Relaxed structures from a DFT study of the reaction Cl* + H* → HCl(g) (recombinative desorption) at facing atoms of two dimer rows (Si-Cl and Ge-H) on otherwise H-covered Si(001)-2×1

They can include metastable forms and reference structures, such as a clean host or a free molecule. Learned potentials proposed many of the starting structures, and made any amorphous part.

A slab (ClGeH47Si111), relaxed in r2SCAN+rVV10 with the first 64 atoms held:
160
Lattice="15.3748 0 0 0 15.3748 0 0 0 22.5" pbc="T T F"
H 1.922 0.789 6
H 5.766 0.789 6
H 9.609 0.789 6
H 13.453 0.789 6
H 1.922 3.055 6
H 5.766 3.055 6
H 9.609 3.055 6
H 13.453 3.055 6
H 1.922 4.633 6
H 5.766 4.633 6
H 9.609 4.633 6
H 13.453 4.633 6
H 1.922 6.899 6
H 5.766 6.899 6
H 9.609 6.899 6
H 13.453 6.899 6
H 1.922 8.476 6
H 5.766 8.476 6
H 9.609 8.476 6
H 13.453 8.476 6
H 1.922 10.742 6
H 5.766 10.742 6
H 9.609 10.742 6
H 13.453 10.742 6
H 1.922 12.32 6
H 5.766 12.32 6
H 9.609 12.32 6
H 13.453 12.32 6
H 1.922 14.586 6
H 5.766 14.586 6
H 9.609 14.586 6
H 13.453 14.586 6
Si 1.922 1.922 6.968
Si 5.766 1.922 6.968
Si 9.609 1.922 6.968
Si 13.453 1.922 6.968
Si 1.922 5.766 6.968
Si 5.766 5.766 6.968
Si 9.609 5.766 6.968
Si 13.453 5.766 6.968
Si 1.922 9.609 6.968
Si 5.766 9.609 6.968
Si 9.609 9.609 6.968
Si 13.453 9.609 6.968
Si 1.922 13.453 6.968
Si 5.766 13.453 6.968
Si 9.609 13.453 6.968
Si 13.453 13.453 6.968
Si 0 1.922 8.327
Si 3.844 1.922 8.327
Si 7.687 1.922 8.327
Si 11.531 1.922 8.327
Si 0 5.766 8.327
Si 3.844 5.766 8.327
Si 7.687 5.766 8.327
Si 11.531 5.766 8.327
Si 0 9.609 8.327
Si 3.844 9.609 8.327
Si 7.687 9.609 8.327
Si 11.531 9.609 8.327
Si 0 13.453 8.327
Si 3.844 13.453 8.327
Si 7.687 13.453 8.327
Si 11.531 13.453 8.327
Si 3.877 0 9.684
Si 7.655 0 9.684
Si 11.564 0 9.684
Si 15.341 0 9.684
Si 3.874 3.843 9.683
Si 7.654 3.844 9.684
Si 11.564 3.844 9.684
Si 15.342 3.843 9.684
Si 3.876 7.687 9.684
Si 7.654 7.687 9.684
Si 11.567 7.687 9.684
Si 15.345 7.687 9.686
Si 3.874 11.531 9.684
Si 7.654 11.531 9.684
Si 11.564 11.531 9.684
Si 15.342 11.532 9.683
Si 1.921 0 10.957
Si 9.609 0 10.959
Si 1.92 3.844 10.959
Si 9.609 3.844 10.958
Si 1.924 7.687 10.963
Si 9.611 7.687 10.955
Si 1.92 11.531 10.959
Si 9.609 11.531 10.958
Si 5.767 0 11.126
Si 13.453 0 11.126
Si 5.764 3.841 11.122
Si 13.453 3.842 11.125
Si 5.764 7.687 11.126
Si 13.455 7.687 11.127
Si 5.764 11.534 11.123
Si 13.453 11.532 11.125
Si 1.921 1.921 12.273
Si 9.609 1.922 12.275
Si 1.924 5.764 12.278
Si 9.615 5.768 12.273
Si 1.924 9.61 12.278
Si 9.615 9.606 12.273
Si 1.921 13.454 12.273
Si 9.609 13.453 12.275
Si 5.766 1.921 12.528
Si 13.453 1.922 12.528
Si 5.762 5.762 12.522
Si 13.457 5.763 12.526
Si 5.761 9.613 12.523
Si 13.457 9.612 12.526
Si 5.766 13.453 12.528
Si 13.453 13.453 12.528
Si 0.11 1.921 13.767
Si 3.734 1.917 13.766
Si 7.797 1.924 13.769
Si 11.422 1.922 13.768
Si 3.737 5.744 13.768
Si 0.109 5.763 13.77
Si 7.792 5.755 13.757
Si 11.427 5.764 13.768
Si 0.109 9.612 13.77
Si 3.737 9.63 13.768
Si 7.792 9.62 13.757
Si 11.427 9.611 13.769
Si 0.11 13.453 13.768
Si 3.734 13.458 13.766
Si 7.797 13.451 13.769
Si 11.422 13.453 13.768
Si 8.409 7.687 14.95
Si 0.717 0 14.987
Si 3.125 0 14.987
Si 8.405 0 14.988
Si 10.813 0 14.988
Si 0.72 3.841 14.99
Si 3.128 3.831 14.99
Si 8.407 3.845 14.992
Si 10.815 3.844 14.989
Si 0.687 7.687 14.995
Ge 3.134 7.687 15.028
Si 10.821 7.687 14.984
Si 0.72 11.534 14.99
Si 3.129 11.543 14.99
Si 8.406 11.531 14.991
Si 10.814 11.531 14.99
H 0.181 0 16.381
H 3.663 0.001 16.38
H 7.87 -0.001 16.382
H 11.349 0 16.381
H 0.182 3.839 16.382
H 3.666 3.833 16.383
H 11.351 3.845 16.382
H 7.867 3.851 16.382
H 0.139 7.687 16.383
H 11.316 7.687 16.392
H 0.183 11.535 16.383
H 3.667 11.542 16.383
H 7.866 11.524 16.382
H 11.351 11.53 16.383
H 3.686 7.688 16.46
Cl 7.639 7.686 16.887

A slab (GeH46Si111), relaxed in r2SCAN+rVV10 with the first 64 atoms held:
158
Lattice="15.3748 0 0 0 15.3748 0 0 0 22.5" pbc="T T F"
H 1.922 0.789 6
H 5.766 0.789 6
H 9.609 0.789 6
H 13.453 0.789 6
H 1.922 3.055 6
H 5.766 3.055 6
H 9.609 3.055 6
H 13.453 3.055 6
H 1.922 4.633 6
H 5.766 4.633 6
H 9.609 4.633 6
H 13.453 4.633 6
H 1.922 6.899 6
H 5.766 6.899 6
H 9.609 6.899 6
H 13.453 6.899 6
H 1.922 8.476 6
H 5.766 8.476 6
H 9.609 8.476 6
H 13.453 8.476 6
H 1.922 10.742 6
H 5.766 10.742 6
H 9.609 10.742 6
H 13.453 10.742 6
H 1.922 12.32 6
H 5.766 12.32 6
H 9.609 12.32 6
H 13.453 12.32 6
H 1.922 14.586 6
H 5.766 14.586 6
H 9.609 14.586 6
H 13.453 14.586 6
Si 1.922 1.922 6.968
Si 5.766 1.922 6.968
Si 9.609 1.922 6.968
Si 13.453 1.922 6.968
Si 1.922 5.766 6.968
Si 5.766 5.766 6.968
Si 9.609 5.766 6.968
Si 13.453 5.766 6.968
Si 1.922 9.609 6.968
Si 5.766 9.609 6.968
Si 9.609 9.609 6.968
Si 13.453 9.609 6.968
Si 1.922 13.453 6.968
Si 5.766 13.453 6.968
Si 9.609 13.453 6.968
Si 13.453 13.453 6.968
Si 0 1.922 8.327
Si 3.844 1.922 8.327
Si 7.687 1.922 8.327
Si 11.531 1.922 8.327
Si 0 5.766 8.327
Si 3.844 5.766 8.327
Si 7.687 5.766 8.327
Si 11.531 5.766 8.327
Si 0 9.609 8.327
Si 3.844 9.609 8.327
Si 7.687 9.609 8.327
Si 11.531 9.609 8.327
Si 0 13.453 8.327
Si 3.844 13.453 8.327
Si 7.687 13.453 8.327
Si 11.531 13.453 8.327
Si 3.876 0 9.683
Si 7.652 0 9.684
Si 11.572 0 9.685
Si 15.349 0 9.681
Si 3.863 3.841 9.681
Si 7.641 3.846 9.686
Si 11.569 3.849 9.691
Si 15.35 3.842 9.681
Si 3.868 7.687 9.682
Si 7.644 7.687 9.684
Si 11.586 7.687 9.681
Si 15.358 7.687 9.684
Si 3.863 11.533 9.681
Si 7.641 11.529 9.686
Si 11.569 11.525 9.692
Si 15.35 11.533 9.681
Si 9.612 0 10.95
Si 9.618 7.687 10.933
Si 1.924 0 10.961
Si 9.598 3.836 10.958
Si 1.919 3.856 10.97
Si 1.926 7.687 10.975
Si 1.919 11.519 10.97
Si 9.598 11.538 10.959
Si 5.766 0 11.126
Si 13.463 0 11.125
Si 5.749 3.841 11.121
Si 13.465 3.843 11.123
Si 5.757 7.687 11.124
Si 13.472 7.687 11.127
Si 5.749 11.534 11.121
Si 13.465 11.531 11.124
Si 1.927 1.924 12.27
Si 9.614 1.916 12.277
Si 1.95 5.771 12.295
Si 9.646 5.786 12.273
Si 1.95 9.604 12.295
Si 9.646 9.588 12.273
Si 1.927 13.45 12.27
Si 9.614 13.459 12.278
Si 5.752 1.922 12.527
Si 13.476 1.921 12.525
Si 5.679 5.762 12.517
Si 13.515 5.761 12.524
Si 5.68 9.613 12.516
Si 13.516 9.613 12.524
Si 5.752 13.453 12.527
Si 13.476 13.453 12.525
Si 7.727 5.698 13.718
Si 7.726 9.677 13.718
Si 0.125 1.93 13.775
Si 3.729 1.93 13.774
Si 7.792 1.916 13.76
Si 11.439 1.915 13.756
Si 11.481 5.746 13.751
Si 0.149 5.798 13.794
Si 3.706 5.859 13.839
Si 3.706 9.516 13.839
Si 0.149 9.577 13.794
Si 11.482 9.629 13.751
Si 0.125 13.445 13.775
Si 3.729 13.444 13.774
Si 7.792 13.459 13.76
Si 11.44 13.46 13.756
Si 8.55 7.688 14.531
Si 10.905 7.687 14.945
Si 0.725 0 14.985
Si 3.133 0 14.983
Si 8.413 0 14.991
Si 10.822 0 14.985
Si 8.439 3.832 14.978
Si 10.842 3.84 14.978
Si 0.74 3.854 14.986
Si 3.15 3.869 14.975
Si 0.814 7.687 15.039
Si 0.74 11.52 14.986
Si 3.151 11.506 14.974
Si 8.439 11.543 14.978
Si 10.843 11.536 14.978
Ge 3.305 7.688 15.431
H 0.086 7.687 16.347
H 0.189 0 16.379
H 3.667 0 16.377
H 7.879 0 16.385
H 11.358 0 16.378
H 0.201 3.835 16.379
H 3.669 3.828 16.375
H 7.885 3.888 16.361
H 11.362 3.852 16.376
H 11.202 7.687 16.405
H 0.201 11.538 16.379
H 3.669 11.547 16.375
H 7.886 11.486 16.362
H 11.362 11.524 16.377

A slab (GeH48Si111), relaxed in r2SCAN+rVV10 with the first 64 atoms held:
160
Lattice="15.3748 0 0 0 15.3748 0 0 0 22.5" pbc="T T F"
H 1.922 0.789 6
H 5.766 0.789 6
H 9.609 0.789 6
H 13.453 0.789 6
H 1.922 3.055 6
H 5.766 3.055 6
H 9.609 3.055 6
H 13.453 3.055 6
H 1.922 4.633 6
H 5.766 4.633 6
H 9.609 4.633 6
H 13.453 4.633 6
H 1.922 6.899 6
H 5.766 6.899 6
H 9.609 6.899 6
H 13.453 6.899 6
H 1.922 8.476 6
H 5.766 8.476 6
H 9.609 8.476 6
H 13.453 8.476 6
H 1.922 10.742 6
H 5.766 10.742 6
H 9.609 10.742 6
H 13.453 10.742 6
H 1.922 12.32 6
H 5.766 12.32 6
H 9.609 12.32 6
H 13.453 12.32 6
H 1.922 14.586 6
H 5.766 14.586 6
H 9.609 14.586 6
H 13.453 14.586 6
Si 1.922 1.922 6.968
Si 5.766 1.922 6.968
Si 9.609 1.922 6.968
Si 13.453 1.922 6.968
Si 1.922 5.766 6.968
Si 5.766 5.766 6.968
Si 9.609 5.766 6.968
Si 13.453 5.766 6.968
Si 1.922 9.609 6.968
Si 5.766 9.609 6.968
Si 9.609 9.609 6.968
Si 13.453 9.609 6.968
Si 1.922 13.453 6.968
Si 5.766 13.453 6.968
Si 9.609 13.453 6.968
Si 13.453 13.453 6.968
Si 0 1.922 8.327
Si 3.844 1.922 8.327
Si 7.687 1.922 8.327
Si 11.531 1.922 8.327
Si 0 5.766 8.327
Si 3.844 5.766 8.327
Si 7.687 5.766 8.327
Si 11.531 5.766 8.327
Si 0 9.609 8.327
Si 3.844 9.609 8.327
Si 7.687 9.609 8.327
Si 11.531 9.609 8.327
Si 0 13.453 8.327
Si 3.844 13.453 8.327
Si 7.687 13.453 8.327
Si 11.531 13.453 8.327
Si 3.877 0 9.684
Si 7.655 0 9.684
Si 11.564 0 9.684
Si 15.342 0 9.683
Si 3.876 3.844 9.684
Si 7.655 3.843 9.683
Si 11.564 3.843 9.683
Si 15.342 3.843 9.684
Si 3.877 7.687 9.685
Si 7.654 7.687 9.685
Si 11.565 7.687 9.684
Si 15.344 7.687 9.685
Si 3.876 11.531 9.684
Si 7.655 11.532 9.683
Si 11.564 11.531 9.683
Si 15.342 11.531 9.683
Si 1.922 0 10.957
Si 9.61 0 10.958
Si 1.92 3.844 10.959
Si 9.609 3.843 10.958
Si 1.924 7.687 10.962
Si 9.61 7.687 10.958
Si 1.92 11.531 10.959
Si 9.609 11.531 10.958
Si 5.766 0 11.125
Si 13.453 0 11.126
Si 5.766 3.842 11.124
Si 13.453 3.843 11.125
Si 5.765 7.687 11.128
Si 13.454 7.687 11.126
Si 5.766 11.532 11.124
Si 13.453 11.532 11.124
Si 1.921 1.921 12.273
Si 9.609 1.922 12.274
Si 1.923 5.764 12.278
Si 9.61 5.765 12.273
Si 1.923 9.61 12.277
Si 9.61 9.61 12.273
Si 1.922 13.454 12.273
Si 9.61 13.453 12.274
Si 5.766 1.921 12.527
Si 13.453 1.922 12.527
Si 5.768 5.763 12.527
Si 13.453 5.764 12.526
Si 5.768 9.612 12.527
Si 13.453 9.611 12.526
Si 5.766 13.454 12.527
Si 13.453 13.453 12.527
Si 0.109 1.921 13.767
Si 3.735 1.916 13.766
Si 7.797 1.922 13.767
Si 11.422 1.922 13.767
Si 3.738 5.744 13.764
Si 0.107 5.762 13.77
Si 7.798 5.765 13.767
Si 11.423 5.765 13.767
Si 0.107 9.612 13.77
Si 3.738 9.631 13.764
Si 7.798 9.61 13.767
Si 11.423 9.61 13.767
Si 0.109 13.453 13.767
Si 3.735 13.458 13.766
Si 7.797 13.453 13.767
Si 11.422 13.453 13.767
Si 0.717 0 14.987
Si 3.125 0 14.987
Si 8.405 0 14.987
Si 10.814 0 14.986
Si 0.719 3.841 14.989
Si 3.127 3.832 14.989
Si 8.406 3.844 14.987
Si 10.814 3.844 14.987
Si 0.685 7.687 14.994
Ge 3.131 7.687 15.022
Si 8.406 7.687 14.986
Si 10.813 7.688 14.985
Si 0.719 11.534 14.988
Si 3.127 11.542 14.988
Si 8.406 11.531 14.988
Si 10.814 11.531 14.987
H 0.181 -0.001 16.38
H 3.662 0 16.38
H 7.87 0 16.381
H 11.349 0 16.38
H 0.183 3.839 16.382
H 3.664 3.835 16.382
H 7.871 3.844 16.381
H 11.35 3.844 16.38
H 0.143 7.687 16.384
H 7.871 7.687 16.38
H 11.347 7.688 16.38
H 0.183 11.535 16.382
H 3.664 11.54 16.382
H 7.871 11.531 16.381
H 11.35 11.531 16.381
H 3.682 7.688 16.455
